Relaxed structures from a DFT study of Cl on O's site in amorphous InGaZnO4 (cooled at 3 K/ps)

They can include metastable forms and reference structures, such as a clean host or a free molecule. Learned potentials proposed many of the starting structures, and made any amorphous part.

A periodic cell (1 Cl, 24 Ga, 24 In, 95 O and 24 Zn atoms, charge +1), relaxed in r2SCAN:
168
Lattice="12.7568 0 0 0 12.7568 0 0 0 12.7568" pbc="T T T"
O 12.412 8.252 0.133
Zn 2.424 10.625 0.071
O 9.605 1.09 0.222
O 5.037 10.236 0.273
O 4.933 3.889 0.386
O 2.557 8.642 0.371
O 9.865 10.459 0.426
O 5.164 7.294 0.505
Ga 8.643 8.948 0.517
O 1.698 5.388 0.624
O 9.611 7.385 0.708
O 5.22 0.82 0.822
Zn 12.577 4.711 0.942
Ga 4.293 8.761 1.059
In 11.875 10.128 1.162
In 6.262 11.642 1.214
O 11.805 2.966 1.313
Zn 5.266 5.598 1.275
Ga 8.449 4.361 1.363
O 2.531 2.357 1.463
In 1.183 7.401 1.46
Zn 12.491 0.978 1.627
Zn 5.83 2.591 1.561
O 2.444 11.771 1.69
O 7.144 5.546 1.798
O 7.717 9.67 1.942
Zn 8.955 1.25 2.031
O 7.682 2.771 2.024
Zn 2.577 4.278 2.032
O 12.248 6.158 2.209
O 11.455 12.062 2.212
O 7.872 12.439 2.378
In 3.593 0.747 2.474
O 9.769 4.777 2.581
O 0.556 9.253 2.566
In 10.303 6.891 2.73
In 9.343 10.968 2.663
O 10.644 9.238 2.79
O 4.158 5.249 2.905
O 3.824 9.02 2.888
O 5.068 12.031 3.006
O 4.917 2.314 3.245
In 11.169 3.273 3.31
O 2.07 6.856 3.283
In 2.002 10.55 3.3
O 12.592 1.41 3.534
O 1.315 3.898 3.529
Ga 7.105 6.085 3.57
Ga 3.898 7.18 3.653
O 5.799 7.381 3.683
Zn 7.274 8.795 3.717
O 9.637 1.946 3.79
O 8.523 7.246 3.798
Ga 12.044 9.28 4.043
Zn 4.808 10.34 4.027
Zn 6.691 12.468 4.034
Zn 7.83 2.878 4.057
Ga 4.779 3.914 4.053
Ga 11.734 12.476 4.12
In 0.53 5.745 4.252
O 2.566 0.932 4.401
Ga 1.291 2.3 4.433
O 6.596 4.429 4.413
O 11.944 7.392 4.515
O 6.667 10.485 4.517
O 0.143 11.008 4.493
O 9.924 11.763 4.517
O 11.679 4.468 4.893
O 7.369 1.218 5.021
O 3.123 10.658 5.06
O 3.614 3.946 5.475
O 3.665 7.184 5.502
In 9.371 0.809 5.732
O 11.132 9.471 5.714
O 11.444 0.602 5.802
Zn 10.222 4.781 6.008
In 2.964 12.523 6.144
Ga 3.117 5.585 6.227
Ga 11.244 7.705 6.196
O 0.914 2.524 6.256
O 8.694 3.573 6.264
Zn 9.631 10.627 6.29
Zn 6.894 4.502 6.442
O 1.287 5.699 6.435
O 9.766 6.619 6.373
O 8.252 9.244 6.391
O 5.176 12.331 6.399
O 6.935 6.387 6.465
Zn 6.277 1.206 6.571
O 1.043 8.873 6.608
In 3.088 9.166 6.735
In 6.614 10.521 6.677
Zn 5.292 7.242 6.845
O 5.144 9.112 6.804
In 12.672 10.583 6.826
O 8.215 12.045 6.835
Ga 12.73 1.091 6.988
Ga 8.236 7.538 6.954
O 1.04 12.337 6.979
Zn 3.835 2.828 7.073
O 5.847 3.035 7.185
Zn 0.743 4.059 7.491
O 4.405 5.619 7.562
O 10.882 11.181 7.769
O 3.381 1.114 7.925
O 9.786 1.456 7.942
O 11.713 7.511 7.937
Ga 9.271 3.225 8.018
O 3.168 10.999 8.05
O 10.643 4.441 8.159
In 0.934 7.16 8.197
O 2.593 3.691 8.397
O 2.898 7.789 8.354
Zn 10.2 6.459 8.549
In 4.815 12.317 8.522
O 6.465 0.97 8.663
O 12.574 1.694 8.712
O 8.564 7.528 8.767
O 6.469 11.001 8.941
In 8.167 12.394 8.882
Ga 6.376 2.772 9.034
Ga 3.8 4.946 9.119
O 0.331 5.082 9.147
O 0.221 10.298 9.21
O 7.991 3.631 9.272
Ga 1.908 11.103 9.363
In 1.977 1.954 9.525
Ga 11.063 10.661 9.51
Ga 10.871 1.286 9.56
O 5.038 3.773 9.792
Ga 11.529 4.507 10.012
Zn 8.955 8.852 10.027
O 9.193 10.823 9.982
O 1.558 12.713 10.181
O 9.043 0.831 10.36
O 10.121 5.837 10.403
O 1.172 7.357 10.435
In 3.287 8.026 10.402
O 5.265 8.484 10.493
O 10.936 2.847 10.593
O 10.979 8.951 10.561
O 11.363 12.382 10.557
O 3.441 5.838 10.658
Zn 8.475 4.924 10.759
O 2.4 9.985 10.81
In 6.248 10.21 11.03
Cl 4.369 12.046 10.959
O 1.232 3.237 11.143
In 0.364 9.136 11.073
In 1.44 5.335 11.206
O 3.368 1.899 11.311
O 6.418 2.309 11.294
O 6.781 5.509 11.359
Ga 0.239 12.491 11.435
Ga 5.623 4.134 11.501
Zn 8.291 2.049 11.707
Zn 6.273 7.302 11.655
O 7.777 8.723 11.655
O 12.115 5.262 11.835
In 9.347 12.027 11.849
Ga 4.968 1.315 11.867
In 10.963 7.06 11.911
O 7.265 11.725 12.088
O 8.958 3.83 12.418
O 0.351 10.895 12.369
Ga 1.966 2.232 12.506
Zn 10.727 2.749 12.506
O 0.546 0.999 12.678

A periodic cell (1 Cl, 24 Ga, 24 In, 95 O and 24 Zn atoms, charge +1), relaxed in HSE06:
168
Lattice="12.7568 0 0 0 12.7568 0 0 0 12.7568" pbc="T T T"
O 12.425 8.256 0.128
Zn 2.394 10.623 0.1
O 9.597 1.082 0.209
O 5.067 10.235 0.294
O 4.947 3.892 0.367
O 2.554 8.66 0.411
O 9.877 10.468 0.415
O 5.155 7.301 0.512
Ga 8.659 8.96 0.511
O 1.685 5.4 0.626
O 9.631 7.4 0.687
O 5.214 0.822 0.816
Zn 12.563 4.726 0.942
Ga 4.295 8.77 1.067
In 11.877 10.12 1.159
In 6.259 11.669 1.206
O 11.794 2.973 1.317
Zn 5.255 5.599 1.269
Ga 8.442 4.344 1.351
O 2.541 2.352 1.457
In 1.184 7.406 1.469
Zn 12.484 0.981 1.629
Zn 5.817 2.594 1.558
O 2.451 11.772 1.725
O 7.14 5.528 1.78
Zn 8.941 1.244 2.021
O 7.674 2.765 2.024
Zn 2.562 4.28 2.034
O 7.758 9.662 1.953
O 12.239 6.176 2.212
O 11.45 12.053 2.213
O 7.881 12.419 2.368
In 3.595 0.754 2.491
O 9.772 4.775 2.541
O 0.557 9.261 2.566
In 10.293 6.885 2.701
In 9.361 10.965 2.655
O 10.653 9.237 2.778
O 4.156 5.249 2.902
O 3.834 9.016 2.898
O 5.082 12.049 3.001
O 4.91 2.327 3.243
In 11.147 3.275 3.302
O 2.068 6.848 3.282
In 1.988 10.552 3.314
O 12.585 1.408 3.536
O 1.314 3.901 3.539
Ga 7.105 6.075 3.542
Ga 3.897 7.182 3.656
O 5.803 7.365 3.672
Zn 7.264 8.781 3.696
O 9.636 1.942 3.784
O 8.528 7.223 3.773
Ga 12.04 9.275 4.036
Zn 4.797 10.364 4.021
Zn 6.719 12.441 4.032
Zn 7.823 2.861 4.057
Ga 4.778 3.925 4.053
Ga 11.728 12.472 4.118
In 0.521 5.746 4.242
O 2.57 0.949 4.411
Ga 1.277 2.301 4.433
O 6.599 4.433 4.407
O 11.965 7.399 4.524
O 6.656 10.469 4.528
O 0.134 11.004 4.483
O 9.916 11.758 4.51
O 11.659 4.483 4.86
O 7.385 1.2 5.03
O 3.113 10.675 5.06
O 3.629 3.961 5.48
O 3.672 7.185 5.501
In 9.375 0.79 5.733
O 11.137 9.472 5.707
O 11.436 0.592 5.799
Zn 10.226 4.796 6.014
In 2.961 12.532 6.146
O 0.887 2.528 6.247
Ga 3.116 5.593 6.223
Ga 11.248 7.712 6.191
O 8.697 3.59 6.269
Zn 9.63 10.615 6.3
Zn 6.902 4.509 6.434
O 1.29 5.702 6.435
O 9.767 6.637 6.373
O 8.241 9.246 6.422
O 5.171 12.321 6.413
O 6.925 6.394 6.523
Zn 6.287 1.187 6.577
O 1.056 8.9 6.624
In 3.088 9.19 6.744
In 6.607 10.514 6.68
O 5.133 9.121 6.829
In 12.674 10.588 6.816
Zn 5.275 7.245 6.873
O 8.215 12.043 6.854
O 1.034 12.339 6.947
Ga 12.724 1.089 6.981
Ga 8.238 7.539 6.975
Zn 3.839 2.833 7.075
O 5.852 3.028 7.178
Zn 0.759 4.064 7.493
O 4.372 5.622 7.58
O 10.899 11.157 7.768
O 3.381 1.106 7.917
O 9.803 1.471 7.933
O 11.736 7.5 7.92
Ga 9.274 3.229 8.013
O 3.158 11.009 8.062
O 10.638 4.448 8.161
In 0.943 7.162 8.194
O 2.889 7.806 8.345
O 2.592 3.666 8.409
In 4.809 12.313 8.523
Zn 10.22 6.47 8.552
O 6.455 0.966 8.667
O 12.584 1.672 8.71
O 8.59 7.535 8.777
In 8.145 12.376 8.893
Ga 6.375 2.771 9.017
O 6.458 11.004 8.956
Ga 3.791 4.924 9.129
O 0.332 5.082 9.154
O 0.223 10.31 9.237
O 7.991 3.614 9.269
Ga 1.913 11.096 9.385
In 1.974 1.943 9.531
Ga 11.073 10.667 9.514
Ga 10.873 1.286 9.55
O 5.046 3.769 9.794
Ga 11.53 4.507 10.011
Zn 8.96 8.858 10.043
O 9.205 10.829 9.982
O 1.558 12.71 10.189
O 9.044 0.814 10.341
O 10.136 5.838 10.408
O 1.174 7.363 10.428
In 3.286 8.023 10.375
O 5.249 8.494 10.515
O 10.944 2.844 10.586
O 3.413 5.844 10.64
O 10.989 8.949 10.566
O 11.365 12.388 10.556
Zn 8.482 4.928 10.748
O 2.4 9.97 10.818
In 6.236 10.21 11.049
Cl 4.372 12.037 10.96
O 1.256 3.241 11.146
In 0.371 9.136 11.073
In 1.433 5.34 11.21
O 3.36 1.87 11.307
O 6.412 2.299 11.297
O 6.784 5.516 11.34
Ga 0.235 12.489 11.435
Ga 5.654 4.124 11.494
Zn 8.292 2.042 11.678
Zn 6.268 7.305 11.665
O 7.772 8.736 11.663
O 12.118 5.271 11.832
In 9.342 12.025 11.842
Ga 4.962 1.314 11.863
In 10.981 7.067 11.902
O 7.268 11.718 12.09
O 8.945 3.817 12.407
O 0.35 10.896 12.372
Ga 1.969 2.222 12.504
Zn 10.719 2.742 12.502
O 0.545 0.995 12.678

A periodic cell (1 Cl, 24 Ga, 24 In, 95 O and 24 Zn atoms, charge -1), relaxed in r2SCAN:
168
Lattice="12.7568 0 0 0 12.7568 0 0 0 12.7568" pbc="T T T"
O 9.216 3.974 0.11
O 5.139 10.142 0.097
O 9.589 1.017 0.216
O 12.41 8.27 0.16
O 3.273 12.469 0.158
O 5.198 3.984 0.349
O 5.029 7.272 0.448
O 9.885 10.36 0.437
O 2.406 8.934 0.465
Ga 8.609 8.907 0.468
Zn 2.283 10.905 0.559
O 1.726 5.496 0.655
O 9.606 7.354 0.695
Zn 12.568 4.785 0.945
Ga 4.2 8.794 0.93
In 6.403 11.446 1.096
In 11.877 10.089 1.229
Zn 5.417 5.655 1.312
O 2.586 2.398 1.412
O 11.878 3.088 1.387
In 1.16 7.494 1.501
Zn 5.944 2.723 1.589
Ga 8.552 4.382 1.742
Zn 0.28 0.454 1.809
O 7.684 9.625 1.922
Zn 2.551 4.303 2.009
Zn 9.008 1.213 2.054
O 7.179 5.521 2.135
O 12.217 6.212 2.22
O 11.393 11.992 2.188
O 7.786 2.763 2.345
O 1.855 11.967 2.295
O 7.881 12.391 2.305
In 3.463 0.726 2.444
In 10.28 6.971 2.731
O 0.475 9.262 2.72
In 9.34 10.935 2.665
O 5.074 12.107 2.682
O 3.886 8.94 2.791
O 10.577 9.188 2.845
O 4.161 5.26 2.875
O 4.887 2.326 3.128
O 9.803 4.789 3.092
O 2.043 6.846 3.258
In 11.445 3.057 3.393
O 1.3 3.866 3.533
O 0.063 1.323 3.577
O 10.103 1.446 3.629
Ga 3.867 7.154 3.611
Zn 4.729 10.406 3.744
Zn 7.259 8.851 3.819
In 1.648 10.582 3.85
Ga 7.056 6.112 3.931
O 8.516 7.298 3.874
O 5.758 7.42 3.906
Zn 6.664 12.484 3.892
Ga 4.67 3.886 4.057
Ga 11.451 12.676 4.07
In 0.525 5.747 4.215
Ga 11.925 9.246 4.165
Zn 7.632 2.91 4.301
Ga 1.436 2.305 4.539
O 11.851 7.306 4.527
O 6.515 10.571 4.466
O 2.781 1.041 4.56
O 6.401 4.413 4.626
O 12.478 11.12 4.556
O 9.746 11.697 4.572
O 7.296 1.14 5.01
O 11.757 4.386 5.02
O 3.306 10.798 5.026
Zn 9.869 4.918 5.112
O 3.47 3.921 5.452
O 3.543 7.084 5.466
O 9.056 3.215 5.725
In 9.295 0.819 5.766
O 1.097 9.27 5.776
O 10.998 9.315 5.834
O 11.355 0.658 5.855
O 6.998 6.398 6.169
Ga 11.197 7.537 6.221
O 8.074 9.231 6.234
O 0.831 2.524 6.296
O 9.717 6.427 6.328
Zn 9.519 10.588 6.274
In 3.022 12.524 6.301
Ga 3.027 5.514 6.36
O 1.164 5.643 6.426
Zn 5.321 7.277 6.363
In 3.014 9.152 6.594
Zn 6.289 1.139 6.666
In 6.447 10.565 6.673
O 5.159 12.333 6.704
Zn 6.481 4.628 6.761
Ga 8.254 7.54 6.839
O 5.064 9.062 6.829
In 12.557 10.62 6.751
Zn 12.591 4.126 6.932
O 8.146 12.024 6.858
O 1.002 12.319 6.948
Ga 12.695 1.056 7.01
Zn 3.732 2.761 7.053
O 5.68 2.907 7.163
O 4.567 5.628 7.49
Ga 9.39 3.329 7.576
O 10.807 11.187 7.747
O 11.718 7.352 7.927
O 3.121 10.935 7.926
O 3.209 1.139 7.981
O 9.715 1.55 7.97
O 10.881 4.312 8.034
O 2.607 7.73 8.103
O 7.841 4.068 8.212
O 2.677 3.841 8.343
In 0.832 6.741 8.384
Zn 10.134 6.206 8.47
O 8.683 7.533 8.613
O 6.589 1.024 8.753
O 12.537 1.595 8.774
In 8.166 12.319 8.9
In 4.788 12.435 8.877
Ga 6.633 2.862 8.998
O 6.455 10.985 8.973
Ga 3.991 4.885 9.09
O 0.2 10.213 9.074
Ga 1.878 11.029 9.231
O 0.359 4.916 9.286
In 1.853 2.194 9.444
Ga 11.1 10.603 9.468
Ga 10.793 1.323 9.572
O 5.183 3.725 9.829
O 9.246 10.716 9.94
Zn 8.987 8.764 9.992
In 3.305 8.017 10.061
Ga 11.588 4.439 10.191
O 5.273 8.425 10.324
O 1.683 12.578 10.26
O 9.112 0.691 10.363
O 10.119 5.717 10.374
O 3.478 5.899 10.509
O 1.197 7.318 10.476
O 11.061 8.886 10.563
O 2.446 9.876 10.58
O 11.418 12.29 10.56
O 10.899 2.809 10.718
O 7.432 3.132 10.786
In 6.233 10.141 10.928
O 3.226 1.809 11.096
In 0.505 9.147 11.14
Ga 3.623 0.008 11.169
Zn 8.616 4.817 11.184
O 1.183 3.285 11.256
In 1.543 5.344 11.272
O 6.919 5.642 11.439
Ga 5.924 4.118 11.469
Ga 0.27 12.469 11.456
Zn 6.173 7.316 11.61
O 7.79 8.636 11.592
Zn 8.282 1.825 11.793
In 9.479 11.904 11.817
O 12.148 5.347 11.867
In 10.969 7.091 11.861
O 7.429 11.457 12.018
O 0.373 10.894 12.436
Ga 1.996 2.13 12.47
O 0.481 0.991 12.719
Cl 6.061 1.105 12.713
Zn 10.776 2.645 12.677

A periodic cell (1 Cl, 24 Ga, 24 In, 95 O and 24 Zn atoms, charge -1), relaxed in HSE06:
168
Lattice="12.7568 0 0 0 12.7568 0 0 0 12.7568" pbc="T T T"
O 9.211 3.989 0.111
O 5.165 10.139 0.112
O 9.573 1.014 0.199
O 12.426 8.273 0.164
O 3.282 12.45 0.151
O 5.229 3.989 0.335
O 5.04 7.274 0.445
O 9.897 10.371 0.428
O 2.423 8.932 0.494
Ga 8.625 8.922 0.454
Zn 2.281 10.902 0.569
O 1.721 5.504 0.662
O 9.624 7.375 0.687
Ga 4.217 8.792 0.937
Zn 12.562 4.8 0.961
In 6.408 11.461 1.089
In 11.879 10.08 1.229
Zn 5.416 5.657 1.313
O 2.599 2.386 1.408
O 11.852 3.108 1.392
In 1.168 7.505 1.509
Zn 5.944 2.723 1.586
Ga 8.553 4.38 1.743
Zn 0.286 0.438 1.814
O 7.706 9.634 1.91
Zn 8.997 1.205 2.042
Zn 2.554 4.299 2.008
O 7.179 5.509 2.132
O 12.214 6.237 2.226
O 11.391 11.979 2.191
O 7.79 2.761 2.342
O 1.871 11.978 2.308
O 7.891 12.372 2.301
In 3.472 0.734 2.467
In 10.274 6.978 2.724
O 0.479 9.28 2.725
In 9.356 10.932 2.661
O 5.086 12.118 2.68
O 3.918 8.934 2.793
O 10.582 9.188 2.838
O 4.163 5.259 2.876
O 4.885 2.341 3.127
O 9.797 4.805 3.084
O 2.045 6.849 3.258
In 11.427 3.047 3.385
O 1.316 3.874 3.539
O 0.051 1.33 3.571
O 10.101 1.441 3.619
Ga 3.872 7.159 3.615
Zn 7.213 8.831 3.743
Zn 4.713 10.429 3.751
Ga 7.057 6.108 3.919
O 8.509 7.296 3.86
O 5.762 7.402 3.869
In 1.623 10.614 3.864
Zn 6.694 12.453 3.899
Ga 4.679 3.897 4.059
Ga 11.435 12.68 4.069
In 0.521 5.752 4.195
Ga 11.925 9.245 4.161
Zn 7.639 2.896 4.3
Ga 1.424 2.304 4.53
O 11.859 7.31 4.53
O 6.511 10.546 4.476
O 2.774 1.048 4.564
O 6.417 4.416 4.626
O 12.46 11.125 4.553
O 9.731 11.697 4.567
O 7.307 1.128 5.019
O 11.76 4.388 4.979
O 3.285 10.816 5.021
Zn 9.877 4.925 5.107
O 3.489 3.931 5.456
O 3.551 7.087 5.466
O 9.065 3.218 5.715
In 9.293 0.808 5.777
O 1.099 9.298 5.773
O 11.005 9.317 5.826
O 11.342 0.66 5.85
O 6.973 6.415 6.197
Ga 11.192 7.544 6.215
O 0.806 2.522 6.278
Ga 3.021 5.518 6.339
O 9.711 6.445 6.313
O 8.077 9.245 6.329
Zn 9.52 10.585 6.282
In 3.017 12.526 6.309
O 1.165 5.643 6.424
Zn 5.292 7.269 6.447
In 3.001 9.168 6.597
Zn 6.291 1.123 6.675
In 6.443 10.553 6.679
In 12.558 10.627 6.743
O 5.157 12.317 6.717
Zn 6.502 4.618 6.755
O 5.041 9.075 6.83
Zn 12.581 4.133 6.889
Ga 8.248 7.534 6.862
O 8.145 12.035 6.875
O 0.991 12.325 6.905
Ga 12.688 1.055 7.002
Zn 3.732 2.767 7.063
O 5.682 2.901 7.163
O 4.524 5.628 7.506
Ga 9.404 3.33 7.562
O 10.825 11.173 7.745
O 11.736 7.342 7.907
O 3.093 10.936 7.921
O 3.204 1.13 7.973
O 9.739 1.563 7.965
O 10.888 4.322 8.001
O 2.582 7.754 8.106
O 7.847 4.043 8.196
O 2.666 3.812 8.366
In 0.833 6.734 8.393
Zn 10.16 6.206 8.473
O 8.696 7.507 8.627
O 6.586 1.02 8.76
O 12.55 1.574 8.774
In 8.147 12.302 8.911
In 4.786 12.434 8.876
Ga 6.629 2.859 8.991
O 6.449 10.985 8.992
Ga 3.97 4.868 9.099
O 0.198 10.218 9.094
Ga 1.881 11.011 9.249
O 0.357 4.936 9.316
In 1.849 2.183 9.452
Ga 11.108 10.613 9.472
Ga 10.798 1.33 9.565
O 5.188 3.732 9.825
O 9.257 10.714 9.934
Zn 8.993 8.76 9.989
In 3.3 8.01 10.053
Ga 11.602 4.446 10.222
O 9.118 0.675 10.342
O 5.254 8.44 10.338
O 1.678 12.556 10.271
O 10.141 5.715 10.383
O 3.453 5.901 10.497
O 1.195 7.321 10.481
O 11.067 8.878 10.574
O 2.442 9.854 10.587
O 11.418 12.287 10.572
O 10.912 2.81 10.713
O 7.432 3.13 10.776
In 6.228 10.143 10.94
O 3.207 1.788 11.089
In 0.501 9.143 11.14
Zn 8.621 4.823 11.184
Ga 3.603 12.748 11.164
O 1.203 3.293 11.265
In 1.538 5.352 11.285
O 6.921 5.651 11.393
Ga 5.941 4.126 11.455
Ga 0.268 12.458 11.465
Zn 6.177 7.322 11.607
O 7.79 8.651 11.591
Zn 8.253 1.789 11.762
In 9.48 11.901 11.807
O 12.15 5.359 11.883
In 10.986 7.097 11.865
O 7.433 11.462 12.015
O 0.371 10.885 12.442
Ga 1.996 2.122 12.472
O 0.49 0.981 12.722
Cl 6.051 1.098 12.706
Zn 10.749 2.651 12.679

A periodic cell (24 Ga, 24 In, 96 O and 24 Zn atoms), relaxed in r2SCAN:
168
Lattice="12.7568 0 0 0 12.7568 0 0 0 12.7568" pbc="T T T"
Zn 2.568 10.676 0.069
O 9.614 1.112 0.231
O 12.401 8.26 0.167
O 4.869 10.369 0.299
O 5.005 3.97 0.39
O 2.595 8.65 0.391
O 9.807 10.41 0.502
O 5.288 7.359 0.567
Ga 8.595 8.874 0.647
O 5.157 0.85 0.701
O 1.718 5.397 0.657
O 9.61 7.322 0.729
Zn 12.606 4.671 0.991
Ga 4.32 8.773 1.079
In 11.88 10.12 1.205
In 6.183 11.79 1.18
O 11.842 2.911 1.316
Ga 8.492 4.329 1.348
Zn 5.367 5.636 1.277
O 2.576 2.403 1.462
Zn 5.813 2.568 1.474
In 1.228 7.428 1.461
Zn 12.496 0.957 1.596
O 2.442 11.799 1.718
O 7.25 5.58 1.835
Zn 8.954 1.215 2.04
O 7.676 2.761 2.02
Zn 2.609 4.311 2.051
O 12.311 6.162 2.225
O 11.425 12.064 2.195
O 7.849 9.381 2.259
O 7.87 12.38 2.363
In 3.582 0.784 2.459
O 9.916 4.691 2.458
O 0.609 9.258 2.607
In 10.373 6.859 2.7
In 9.319 10.873 2.709
O 10.709 9.162 2.834
O 4.242 5.274 2.921
O 3.969 8.924 2.92
O 5.07 12.098 2.984
O 4.941 2.321 3.206
In 11.212 3.206 3.344
O 2.124 6.808 3.252
In 1.912 10.69 3.372
O 12.586 1.391 3.522
O 1.28 3.876 3.528
Ga 7.176 6.005 3.621
Ga 3.959 7.139 3.687
O 9.643 1.897 3.792
O 5.957 7.327 3.93
Zn 4.79 10.382 3.968
Zn 6.699 12.499 4.033
Zn 7.848 2.847 4.076
Ga 4.788 3.892 4.07
Zn 7.259 8.811 4.13
Ga 12.122 9.237 4.11
Ga 11.676 12.478 4.103
In 0.553 5.762 4.208
O 8.837 6.615 4.154
O 2.573 0.909 4.407
Ga 1.3 2.256 4.421
O 6.59 4.382 4.451
O 0.079 11.05 4.467
O 9.887 11.722 4.518
O 11.941 7.337 4.553
O 6.588 10.608 4.586
O 11.576 4.514 4.961
O 3.158 10.721 5.025
O 7.379 1.208 5.075
Zn 9.775 5.253 5.362
O 3.594 3.899 5.474
O 3.618 7.078 5.507
O 11.106 9.429 5.725
O 11.418 0.561 5.8
In 9.353 0.729 5.773
O 8.745 3.742 6.115
O 8.119 9.094 6.054
O 0.786 2.51 6.192
O 1.045 8.991 6.158
In 2.994 12.515 6.206
Ga 3.013 5.489 6.271
Ga 11.371 7.688 6.267
Zn 9.584 10.523 6.262
O 1.161 5.626 6.418
Zn 6.905 4.498 6.479
O 5.172 12.333 6.51
Zn 6.237 1.202 6.6
O 6.975 6.356 6.725
O 9.911 6.66 6.721
O 5.094 9.065 6.729
In 3.031 9.158 6.667
In 6.535 10.522 6.732
Zn 12.561 4.109 6.807
Zn 5.276 7.189 6.77
In 12.668 10.542 6.869
O 8.251 11.916 6.863
Ga 12.716 1.04 6.988
Ga 8.297 7.544 7.02
O 1.035 12.307 6.952
Zn 3.83 2.833 7.125
O 5.852 3.046 7.181
O 4.281 5.683 7.602
Ga 9.446 3.34 7.793
O 10.854 11.082 7.788
O 3.351 1.109 7.921
O 9.725 1.492 7.872
O 11.986 7.76 7.973
O 11.049 4.178 8.055
O 3.185 10.993 8.058
In 1.004 6.862 8.364
O 2.737 7.935 8.365
O 2.662 3.679 8.451
O 6.532 1.002 8.641
O 12.537 1.569 8.725
In 4.793 12.369 8.672
O 8.616 7.942 8.777
Zn 10.42 7.27 8.93
O 6.504 10.966 8.916
In 8.165 12.388 8.893
Ga 6.523 2.81 8.999
O 8.143 3.724 9.088
Ga 3.84 4.895 9.17
O 0.424 5.117 9.341
O 0.253 10.334 9.257
Ga 1.971 11.125 9.407
Ga 10.831 1.31 9.55
In 1.926 2.01 9.504
Ga 11.083 10.671 9.549
O 5.228 3.867 9.763
Ga 11.55 4.499 9.918
O 9.242 10.899 10.068
Zn 8.692 9.074 10.242
O 1.614 12.736 10.207
O 9.068 0.842 10.348
O 10.188 5.876 10.261
In 3.279 8.039 10.408
O 5.238 8.553 10.544
O 10.971 8.848 10.505
O 10.95 2.868 10.585
O 1.214 7.373 10.581
O 11.377 12.38 10.605
Zn 8.528 4.941 10.662
O 3.443 5.857 10.658
O 4.784 12.213 10.734
O 2.473 10.044 10.86
In 0.39 9.162 11.11
In 5.948 10.431 11.058
O 3.441 1.881 11.243
O 1.252 3.205 11.209
O 6.454 2.27 11.273
In 1.449 5.302 11.277
O 6.86 5.529 11.372
Ga 0.275 12.485 11.438
Ga 5.734 4.083 11.512
Ga 5.003 1.042 11.627
Zn 6.277 7.322 11.632
Zn 8.315 2.047 11.713
O 7.656 8.793 11.828
O 12.06 5.212 11.92
In 9.355 12.038 11.916
In 10.99 7.007 11.957
O 7.264 11.726 12.138
O 8.968 3.85 12.374
O 0.342 10.885 12.392
Ga 2.085 2.175 12.485
Zn 10.765 2.824 12.494
O 0.668 0.937 12.714
